Relaxed structures: NiAl(110) on Nb2C(01−11) (anti-CdI2 structure)

The metal film is strained to fit the substrate, and the learned potential PET-MAD placed it. DFT then relaxed the substrate's upper half and the film's two nearest planes, with the rest of the film rigid.

The substrate's slab alone (16 C and 32 Nb atoms), relaxed in r2SCAN+rVV10:
48
Lattice="1.5635 5.6613 0 -10.9443 5.6613 0 0 0 26.6331" pbc="T T F"
Nb -1.564 1.067 5.521
C -3.127 2.538 5.5
C 0 2.538 5.5
Nb -9.381 6.728 5.521
Nb -6.254 6.728 5.521
Nb -3.127 6.728 5.521
C -7.818 8.199 5.5
C -4.691 8.199 5.5
Nb -4.69 4.019 5.826
Nb -1.563 4.019 5.826
Nb -9.38 9.68 5.826
Nb -6.254 9.68 5.826
Nb -3.127 2.35 7.8
Nb 0 2.35 7.8
Nb -7.817 8.012 7.8
Nb -4.69 8.012 7.8
C -4.69 3.886 7.972
C -1.563 3.886 7.972
C -9.381 9.547 7.972
C -6.254 9.547 7.972
Nb -9.381 5.413 8.168
Nb -6.254 5.413 8.168
Nb -3.127 5.413 8.168
Nb 0 5.413 8.168
Nb -4.69 3.654 10.154
Nb -1.563 3.654 10.154
Nb -9.381 9.315 10.154
Nb -6.254 9.315 10.154
C -9.381 5.181 10.35
C -6.254 5.181 10.35
C -3.127 5.181 10.35
C 0 5.181 10.35
Nb 0 1.056 10.523
Nb -7.817 6.717 10.523
Nb -4.69 6.717 10.523
Nb -1.563 6.717 10.523
Nb -9.38 5.051 12.498
Nb -6.253 5.051 12.498
Nb -3.127 5.051 12.498
Nb 0 5.051 12.498
C 0.002 0.87 12.825
Nb -1.561 2.341 12.804
C -7.816 6.531 12.825
C -4.689 6.531 12.825
C -1.562 6.531 12.825
Nb -9.379 8.003 12.804
Nb -6.252 8.003 12.804
Nb -3.125 8.003 12.804

The strained film alone (24 Al and 24 Ni atoms), relaxed in r2SCAN+rVV10:
48
Lattice="1.5635 5.6613 0 -10.9443 5.6613 0 0 0 26.6331" pbc="T T F"
Al -1.099 3.69 14.856
Al -5.007 4.634 14.856
Al -8.916 5.578 14.856
Al -0.317 6.521 14.856
Al -4.226 7.465 14.856
Al -8.134 8.408 14.856
Ni 0.465 1.803 15.054
Ni -3.444 2.747 15.054
Ni 1.246 4.634 15.054
Ni -2.662 5.577 15.054
Ni -6.571 6.521 15.054
Ni -5.789 9.351 15.054
Al 0.073 0.388 16.923
Al 0.855 3.218 16.923
Al -3.054 4.162 16.923
Al -6.962 5.106 16.923
Al -2.272 6.993 16.923
Al -6.18 7.936 16.923
Ni -1.49 2.275 16.954
Ni -5.399 3.219 16.954
Ni -0.708 5.106 16.954
Ni -4.617 6.049 16.954
Ni -8.526 6.993 16.954
Ni -7.744 9.823 16.954
Ni 0.464 1.804 18.916
Ni -3.445 2.747 18.916
Al -1.1 3.691 18.916
Al -5.008 4.634 18.916
Ni 1.246 4.634 18.916
Al -8.917 5.578 18.916
Ni -2.663 5.578 18.916
Ni -6.572 6.521 18.916
Al -0.318 6.521 18.916
Al -4.227 7.465 18.916
Al -8.135 8.409 18.916
Ni -5.79 9.352 18.916
Al 0.073 0.388 20.937
Ni -1.491 2.275 20.937
Ni -5.399 3.219 20.937
Al 0.855 3.219 20.937
Al -3.054 4.163 20.937
Al -6.963 5.106 20.937
Ni -0.709 5.106 20.937
Ni -4.617 6.05 20.937
Ni -8.526 6.993 20.937
Al -2.272 6.993 20.937
Al -6.181 7.937 20.937
Ni -7.744 9.824 20.937
